Relaxed structures: ThIrBi

Films of ThIrBi with (110) faces were cut to different thicknesses. Each has the bulk's composition, and bare surfaces. The in-plane lattice was held at the bulk's, and all atoms relaxed.

ThIrBi (F-43m), relaxed in PBEsol:
{"group": "F-43m", "cell": {"a": 6.77}, "sites": [["Bi", "4b", 0, 0, 0.5], ["Ir", "4c", 0.25, 0.25, 0.25], ["Th", "4a", 0, 0, 0]]}

ThIrBi (F-43m), relaxed in r2SCAN+SOC:
{"group": "F-43m", "cell": {"a": 6.826}, "sites": [["Bi", "4b", 0, 0, 0.5], ["Ir", "4c", 0.25, 0.25, 0.25], ["Th", "4a", 0, 0, 0]]}

The (110) surface of ThIrBi (F-43m), 4.8 Å film, relaxed in r2SCAN (doubtful):
6
Lattice="6.8278 0 0 0 4.828 0 0 0 15.3938" pbc="T T F"
Bi 6.826 2.414 6.195
Th 3.463 2.414 6.673
Ir 5.073 0 6.903
Ir 1.659 2.414 8.49
Th 0.049 0 8.72
Bi 3.412 0 9.199

The (110) surface of ThIrBi (F-43m), 4.8 Å film, relaxed in PBEsol:
6
Lattice="6.7702 0 0 0 4.7873 0 0 0 15.3938" pbc="T T F"
Bi 6.764 2.394 6.223
Th 3.431 2.394 6.66
Ir 5.038 0 6.894
Ir 1.653 2.394 8.499
Th 0.046 0 8.734
Bi 3.379 0 9.171

The (110) surface of ThIrBi (F-43m), 4.8 Å film, relaxed in r2SCAN+SOC:
6
Lattice="6.826 0 0 0 4.8267 0 0 0 15.3938" pbc="T T F"
Bi 0.002 2.413 6.183
Th 3.47 2.413 6.683
Ir 5.06 0 6.886
Ir 1.647 2.413 8.508
Th 0.057 0 8.711
Bi 3.415 0 9.211

The (110) surface of ThIrBi (F-43m), 7.2 Å film, relaxed in r2SCAN:
9
Lattice="6.8278 0 0 0 4.828 0 0 0 17.7875" pbc="T T F"
Bi 0.102 2.414 6.309
Th 3.496 2.414 6.53
Ir 5.011 0 6.788
Bi 3.236 0 8.894
Th 6.71 0 8.894
Ir 1.854 2.414 8.894
Ir 5.011 0 11
Th 3.496 2.414 11.257
Bi 0.102 2.414 11.479

The (110) surface of ThIrBi (F-43m), 7.2 Å film, relaxed in PBEsol:
9
Lattice="6.7702 0 0 0 4.7873 0 0 0 17.7875" pbc="T T F"
Bi 0.101 2.394 6.342
Th 3.466 2.394 6.542
Ir 4.975 0 6.788
Bi 3.212 0 8.894
Th 6.657 0 8.894
Ir 1.822 2.394 8.894
Ir 4.975 0 11
Th 3.466 2.394 11.246
Bi 0.101 2.394 11.446

The (110) surface of ThIrBi (F-43m), 7.2 Å film, relaxed in r2SCAN+SOC:
9
Lattice="6.826 0 0 0 4.8267 0 0 0 17.7875" pbc="T T F"
Bi 0.092 2.413 6.294
Th 3.491 2.413 6.536
Ir 5.013 0 6.775
Bi 3.249 0 8.894
Th 6.721 0 8.894
Ir 1.847 2.413 8.894
Ir 5.013 0 11.013
Th 3.491 2.413 11.252
Bi 0.092 2.413 11.494

The (110) surface of ThIrBi (F-43m), 9.6 Å film, relaxed in r2SCAN:
12
Lattice="6.8278 0 0 0 4.828 0 0 0 20.1813" pbc="T T F"
Bi 0.065 2.414 6.269
Th 3.456 2.414 6.565
Ir 5.027 0 6.799
Th 6.79 0 8.777
Ir 1.8 2.414 8.806
Bi 3.346 0 8.994
Bi 6.76 2.414 11.187
Ir 5.214 0 11.375
Th 3.376 2.414 11.404
Ir 1.613 2.414 13.383
Th 0.042 0 13.616
Bi 3.479 0 13.913

The (110) surface of ThIrBi (F-43m), 9.6 Å film, relaxed in PBEsol:
12
Lattice="6.7702 0 0 0 4.7873 0 0 0 20.1813" pbc="T T F"
Bi 0.057 2.394 6.316
Th 3.425 2.394 6.581
Ir 4.995 0 6.81
Th 6.733 0 8.798
Ir 1.777 2.394 8.807
Bi 3.323 0 9.003
Bi 6.708 2.394 11.179
Ir 5.163 0 11.374
Th 3.347 2.394 11.383
Ir 1.61 2.394 13.371
Th 0.04 0 13.601
Bi 3.442 0 13.865

The (110) surface of ThIrBi (F-43m), 9.6 Å film, relaxed in r2SCAN+SOC:
12
Lattice="6.826 0 0 0 4.8267 0 0 0 20.1813" pbc="T T F"
Bi 0.065 2.413 6.255
Th 3.458 2.413 6.572
Ir 5.016 0 6.778
Th 6.795 0 8.776
Ir 1.793 2.413 8.835
Bi 3.351 0 8.994
Bi 6.764 2.413 11.187
Ir 5.206 0 11.346
Th 3.382 2.413 11.405
Ir 1.603 2.413 13.403
Th 0.045 0 13.609
Bi 3.478 0 13.926

The (110) surface of ThIrBi (F-43m), 12.0 Å film, relaxed in r2SCAN:
15
Lattice="6.8278 0 0 0 4.828 0 0 0 22.5751" pbc="T T F"
Bi 0.078 2.414 6.256
Th 3.46 2.414 6.534
Ir 5.019 0 6.777
Th 6.759 0 8.793
Ir 1.798 2.414 8.809
Bi 3.314 0 8.947
Ir 5.128 0 11.288
Bi 0.052 2.414 11.288
Th 3.468 2.414 11.288
Bi 3.314 0 13.628
Th 6.759 0 13.783
Ir 1.798 2.414 13.767
Ir 5.019 0 15.798
Th 3.46 2.414 16.041
Bi 0.078 2.414 16.319

The (110) surface of ThIrBi (F-43m), 12.0 Å film, relaxed in PBEsol:
15
Lattice="6.7702 0 0 0 4.7873 0 0 0 22.5751" pbc="T T F"
Bi 0.077 2.394 6.309
Th 3.431 2.394 6.563
Ir 4.982 0 6.8
Th 6.704 0 8.819
Ir 1.772 2.394 8.824
Bi 3.287 0 8.969
Ir 5.086 0 11.288
Bi 0.056 2.394 11.288
Th 3.437 2.394 11.288
Bi 3.287 0 13.606
Th 6.704 0 13.756
Ir 1.772 2.394 13.751
Ir 4.982 0 15.775
Th 3.431 2.394 16.012
Bi 0.077 2.394 16.266

The (110) surface of ThIrBi (F-43m), 12.0 Å film, relaxed in r2SCAN+SOC:
15
Lattice="6.826 0 0 0 4.8267 0 0 0 22.5751" pbc="T T F"
Bi 0.07 2.413 6.246
Th 3.458 2.413 6.542
Ir 5.013 0 6.763
Th 6.765 0 8.794
Ir 1.79 2.413 8.827
Bi 3.321 0 8.947
Ir 5.136 0 11.288
Bi 0.051 2.413 11.288
Th 3.467 2.413 11.288
Bi 3.321 0 13.628
Ir 1.79 2.413 13.748
Th 6.765 0 13.781
Ir 5.013 0 15.812
Th 3.458 2.413 16.033
Bi 0.07 2.413 16.329
